Relaxed structures: amorphous Co74P15Fe11

A learned potential made each cell by melting and quenching, and DFT then relaxed it at 0 K.

A cell of the glass, with its volume free (Co73Fe11P15), relaxed in r2SCAN:
99
Lattice="10.2998 0 0 0 10.2998 0 0 0 10.2998" pbc="T T T"
Co 9.499 7.796 0.026
Co 6.299 1.181 0.111
Co 4.507 4.394 0.132
Co 6.758 4.996 0.061
Co 9.041 5.36 0.107
Co 0.574 9.914 0.141
Co 0.991 5.952 0.183
Co 3.959 2.031 0.285
Co 3.288 8.025 0.31
Co 8.611 0.504 0.504
Co 2.149 3.904 0.833
Co 4.741 9.838 0.934
Co 10.07 2.748 0.995
P 2.636 0.077 1.248
Co 6.149 3.128 1.304
Co 7.578 6.944 1.332
Co 1.215 8.012 1.356
Fe 3.296 6.101 1.651
P 0.362 4.631 2.008
Co 9.205 9.025 2.036
Co 6.888 10.089 2.042
Co 8.217 4.443 2.228
Co 9.774 6.601 2.156
Fe 5.574 7.96 2.187
P 10.115 1.018 2.332
Co 4.083 3.648 2.344
Co 5.83 5.455 2.264
Co 2.003 1.906 2.37
Co 8.017 1.965 2.37
Fe 4.709 1.304 2.583
Co 3.314 8.627 2.625
Co 1.16 9.758 3.052
Co 2.127 4.395 3.327
Co 1.688 6.992 3.381
Co 9.962 3.032 3.454
Co 6.287 3.357 3.649
Fe 7.936 6.592 3.663
Co 4.25 6.645 3.775
Co 7.602 8.872 3.835
P 6.675 0.947 3.872
Co 5.21 9.467 4.04
Co 9.217 0.21 4.243
Co 3.129 0.304 4.194
Co 9.975 8.042 4.186
P 3.067 2.527 4.315
Fe 0.147 5.377 4.278
P 6.152 5.394 4.546
Co 1.076 1.473 4.815
Co 4.246 4.323 4.936
Fe 2.827 8.376 4.93
Co 8.291 4.583 5.001
Co 7.955 2.221 5.076
P 2.568 5.859 5.067
Co 5.008 1.745 5.188
P 9.968 3.017 5.608
P 6.459 8.292 5.586
Co 0.77 9.58 5.62
Co 1.928 3.809 5.759
P 9.31 6.558 5.818
Co 6.987 0.104 5.907
Fe 4.849 6.726 6.142
Co 8.763 8.687 6.239
Co 4.542 9.284 6.335
Co 6.346 4.103 6.393
Co 1.156 7.019 6.368
Co 2.771 0.618 6.502
Co 7.238 6.464 6.517
Co 9.397 0.701 6.584
Co 10.122 4.802 6.842
P 6.558 2.016 6.926
Co 4.226 3.214 7.103
Co 3.208 5.431 7.127
P 2.343 8.82 7.168
Fe 1.012 2.343 7.351
Co 8.591 2.843 7.414
Co 6.584 8.773 7.744
Co 5.023 0.846 7.911
Co 9.555 6.837 8.092
Co 0.893 10.285 8.057
P 1.275 5.693 8.247
Co 4.011 7.737 8.204
P 3.08 1.74 8.348
Co 7.984 4.831 8.259
Co 5.452 5.486 8.253
Co 7.524 0.658 8.456
Co 9.129 9.27 8.567
Co 2.528 3.78 8.766
Co 6.023 3.156 8.853
Fe 7.466 6.997 9.031
Co 1.398 7.949 8.993
Fe 9.719 1.497 9.054
Co 0.07 3.839 9.101
P 5.16 9.378 9.207
Co 3.044 10.017 9.25
Co 3.168 5.959 9.478
Co 1.591 1.817 10.008
Co 8.067 2.957 10.096
Fe 5.329 6.919 10.281
Co 7.098 8.976 10.283

A cell of the glass, with its volume free (Co75Fe11P15), relaxed in r2SCAN:
101
Lattice="10.3813 0 0 0 10.3813 0 0 0 10.3813" pbc="T T T"
Co 1.694 6.042 0.076
Co 7.007 6.121 0.051
Co 6.503 10.291 0.058
Co 0.004 7.658 0.204
Co 9.528 5.047 0.332
Co 8.408 8.942 0.396
Co 4.418 9.195 0.613
Co 0.076 10.259 0.637
P 4.3 0.976 0.67
Co 10.066 2.428 0.717
Co 4.419 6.682 0.676
Co 2.021 1.69 0.78
P 3.219 4.609 0.829
Co 5.475 4.391 0.934
Co 2.221 8.605 1.131
Co 8.226 0.888 1.208
Co 6.079 2.053 1.335
Co 6.512 8.197 1.619
P 7.657 4.803 1.84
P 0.301 6.281 1.923
Co 8.492 6.968 1.96
Co 3.8 2.783 2.127
Co 1.476 4.199 2.208
Co 2.405 6.585 2.302
Co 10.223 8.577 2.47
Fe 5.737 10.186 2.494
P 1.337 10.283 2.474
Co 3.466 0.106 2.615
Fe 8.279 2.818 2.578
Co 6.101 6.176 2.596
Co 4.336 7.912 2.781
Co 9.898 0.903 2.927
Co 4.109 5.208 2.89
Fe 8.149 9.566 3.039
Co 9.502 5.018 3.244
Co 1.849 1.909 3.32
Co 6.026 3.701 3.278
P 6.708 1.619 3.491
P 10.295 3.003 3.452
Co 2.15 8.557 3.599
P 2.906 3.749 4.01
Co 6.488 8.073 4.045
Fe 0.599 6.836 4.217
Co 4.383 1.75 4.261
Co 8.787 7.414 4.303
Co 7.399 5.485 4.376
Fe 2.987 6.406 4.681
Co 10.34 9.547 4.743
Co 6.075 0.01 4.865
Co 2.423 0.218 4.897
Co 8.376 1.02 4.856
Co 4.126 8.928 4.876
Co 0.949 4.316 4.968
Co 8.622 3.445 5.162
Co 4.654 4.183 5.185
Co 0.332 1.645 5.285
Co 5.29 6.536 5.279
Co 6.272 2.363 5.619
Co 8.023 9.18 5.62
Co 2.697 2.447 5.817
Co 1.756 8.425 5.921
Fe 9.381 5.49 6.064
P 1.27 6.263 6.413
Co 7.527 7 6.408
Co 5.796 8.647 6.439
Fe 6.815 4.683 6.458
Co 9.86 7.899 6.592
Co 4.541 0.816 6.697
Co 2.622 4.638 6.847
P 9.155 2.071 6.935
Co 9.534 10.37 6.873
Fe 3.549 7.163 7.035
Co 1.557 0.415 7.079
Co 6.982 0.481 7.128
P 4.694 5.256 7.116
Co 0.712 3.156 7.17
P 3.349 9.388 7.158
Co 4.688 3.059 7.368
Co 7.367 2.866 7.803
Co 2.639 2.395 8.197
Co 5.795 6.774 8.213
Fe 7.69 8.853 8.183
Co 0.362 5.27 8.318
Co 1.285 7.461 8.33
Co 8.148 5.261 8.443
Co 5.252 9.535 8.478
P 9.336 7.077 8.756
Co 9.958 9.266 8.792
Co 9.516 3.31 8.926
Co 5.822 1.607 8.978
Co 5.935 4.38 8.978
Co 3.269 0.36 9.113
Fe 0.537 1.281 9.077
Co 3.586 5.29 9.091
Co 8.426 0.918 9.194
Co 3.44 7.928 9.268
P 1.593 9.395 9.553
Co 1.438 3.667 9.803
P 6.063 8.089 9.901
Co 4.07 2.894 9.979
Fe 7.605 3.235 10.323

A cell of the glass, with its volume free (Co73Fe11P15), relaxed in r2SCAN:
99
Lattice="10.311 0 0 0 10.311 0 0 0 10.311" pbc="T T T"
Co 2.533 4.519 0.005
Co 4.16 0.041 0.105
Fe 8.785 2.527 0.12
Fe 5.089 5.926 0.128
Fe 6.613 0.743 0.441
Fe 2.756 6.912 0.72
Co 0.35 6.32 0.765
P 0.599 1.947 0.897
Co 0.186 8.646 0.867
P 8.625 4.799 1.006
Co 5.781 8.399 1.089
Co 1.822 0.229 1.227
Co 6.703 3.195 1.218
Co 0.296 4.007 1.152
Co 8.074 7.109 1.277
Co 9.274 0.381 1.603
Co 4.77 2.161 1.966
Co 4.11 4.572 1.96
Co 6.579 5.369 2.014
Co 3.363 8.906 1.954
Co 2.398 2.822 2.093
P 1.921 5.088 2.107
P 5.218 0.013 2.223
Co 7.569 9.198 2.447
Co 7.224 1.272 2.649
Fe 4.574 6.946 2.592
Co 8.861 3.038 2.669
Co 1.448 7.167 2.781
Co 9.359 5.625 2.872
Co 0.601 1.475 3.064
Co 9.421 7.966 3.166
Co 1.146 9.416 3.175
Co 3.142 0.756 3.347
Co 6.975 7.076 3.588
Co 0.629 4.003 3.682
Co 5.389 8.861 3.837
Co 9.281 0.051 3.93
Co 6.522 3.263 3.852
P 5.227 5.095 3.909
Co 4.014 3.184 4.118
Fe 2.911 5.623 4.093
Co 5.391 1.013 4.321
P 1.927 2.394 4.466
P 8.643 4.32 4.554
P 7.687 1.261 4.827
Co 0.643 6.077 4.818
P 1.896 7.961 4.899
Co 7.607 9.198 5.048
Co 9.757 2.25 5.062
Co 8.733 6.534 5.161
Co 4.672 6.961 5.18
Co 3.514 9.503 5.22
Fe 1.26 0.276 5.327
Co 10.057 8.581 5.412
Co 6.598 5.107 5.607
Co 2.008 4.157 5.771
P 6.887 7.273 5.956
Co 3.204 1.664 6.096
Co 5.371 2.774 6.106
Co 7.692 3.016 6.138
Co 4.22 4.831 6.194
P 4.981 0.558 6.508
Co 9.77 4.437 6.496
Co 2.368 6.444 6.498
Co 5.592 8.844 6.529
Co 9.761 0.19 6.844
Co 0.98 2.405 6.808
Co 7.127 0.662 6.895
Fe 10.236 6.796 7.117
Co 1.663 8.804 7.07
P 3.772 7.753 7.377
Co 7.988 6.133 7.6
Co 8.032 8.618 7.562
Co 5.623 6.589 7.702
Co 9.235 2.226 7.897
Co 5.724 4.206 7.909
P 1.398 4.814 7.863
Fe 3.207 3.308 8.013
P 8.052 4.027 8.011
Co 3.744 9.81 7.979
Fe 1.793 0.736 8.129
Co 4.757 1.636 8.468
Co 3.563 5.651 8.529
Co 10.219 8.881 8.525
P 8.221 0.488 8.816
Fe 6.061 9.633 8.828
Co 6.903 2.366 9.003
Co 1.465 6.896 8.994
Co 9.827 4.848 9.096
Co 0.979 2.906 9.207
Co 9.162 7.107 9.449
Co 6.817 7.407 9.464
Co 4.263 8.009 9.581
Co 10.3 0.545 9.65
Co 2.107 9.131 9.725
Co 7.149 4.961 9.786
Co 4.862 3.558 10.028
Co 3.021 2.058 10.222
Co 8.228 9.203 10.307

A cell of the glass, with its volume free (Co75Fe11P15), relaxed in r2SCAN:
101
Lattice="10.352 0 0 0 10.352 0 0 0 10.352" pbc="T T T"
Fe 3.09 6.904 0.144
Co 6.34 1.898 0.249
Co 10.019 6.888 0.21
Co 5.867 9.239 0.218
Co 7.993 5.691 0.633
P 4.181 0.666 0.679
P 0.323 2.769 0.654
Co 8.031 0.019 0.95
Co 3.381 4.64 0.993
P 6.889 3.833 1.251
Co 5.415 6.98 1.274
Co 1.095 5.087 1.444
Co 7.886 7.972 1.501
Co 2.263 2.372 1.566
P 1.328 7.412 1.632
Co 3.851 8.846 1.739
Fe 1.912 10.33 1.708
Co 9.07 3.895 1.901
Co 10.079 9.028 1.89
Co 10.043 1.224 2.144
Fe 4.827 2.707 2.111
Fe 7.603 1.86 2.357
Co 5.529 0.467 2.456
Fe 9.553 6.44 2.526
P 6.163 8.769 2.518
Co 3.143 6.468 2.565
Fe 5.06 5.034 2.747
Co 7.23 5.918 2.791
Co 2.779 4.028 3.241
Co 8.033 9.901 3.3
P 0.232 4.384 3.443
Co 6.992 3.792 3.592
Co 1.892 8.283 3.55
Co 3.303 1.59 3.69
Co 5.133 7.316 3.751
Co 1.131 0.046 3.949
Co 1.106 2.388 3.854
Co 3.673 9.699 3.897
Co 7.603 7.647 4.146
Co 9.008 2.968 4.222
Co 9.904 8.133 4.174
P 9.481 0.893 4.278
Co 1.315 6.07 4.39
Co 4.966 3.122 4.564
Fe 6.822 1.471 4.685
Co 3.808 5.468 4.718
Co 8.943 5.499 4.702
Co 5.805 9.564 4.716
Co 6.221 5.524 5.052
Co 3.462 7.693 5.367
Co 2.763 3.271 5.544
P 7.917 9.476 5.609
Co 0.423 3.843 5.666
Co 4.22 0.914 5.829
Co 2.295 9.687 5.861
Co 10.178 9.876 5.946
Co 1.027 7.775 5.998
Co 7.272 3.601 6.061
Co 6.243 7.649 6.1
Co 1.314 1.534 6.279
Co 9.082 1.813 6.349
Co 8.865 7.69 6.378
Co 4.636 4.319 6.623
Co 2.356 5.642 6.599
P 7.947 5.72 6.634
P 5.668 2.249 6.689
Co 6.541 0.183 6.872
Fe 0.027 5.851 6.951
P 4.458 6.556 6.986
Co 4.568 9.053 7.144
P 1.389 3.879 7.641
Co 9.139 3.895 7.61
P 3.069 0.303 7.72
Co 3.217 2.532 7.804
Co 6.227 5.655 7.914
Fe 8.958 10.255 7.883
Fe 2.56 7.726 7.96
Co 7.029 8.451 8.136
Co 1.022 9.991 8.054
Co 7.558 2.047 8.169
Co 0.03 7.93 8.238
Co 0.103 2.021 8.46
Co 5.529 3.323 8.573
Co 8.584 6.378 8.657
Co 4.995 0.818 8.773
Fe 3.648 5.018 8.762
Co 1.348 5.963 9.097
Co 4.825 7.389 9.051
P 7.106 0.149 9.241
Co 7.541 4.076 9.364
Co 3.47 9.322 9.587
Co 2.24 1.092 9.719
Co 1.856 3.601 9.731
Co 9.853 4.554 9.831
Co 8.858 8.777 9.816
P 6.849 7.126 9.868
Co 4.014 2.753 10.141
Co 1.29 8.692 10.145
Co 10.291 0.306 10.211
Co 8.711 2.168 10.349
Co 5.467 5.073 10.317
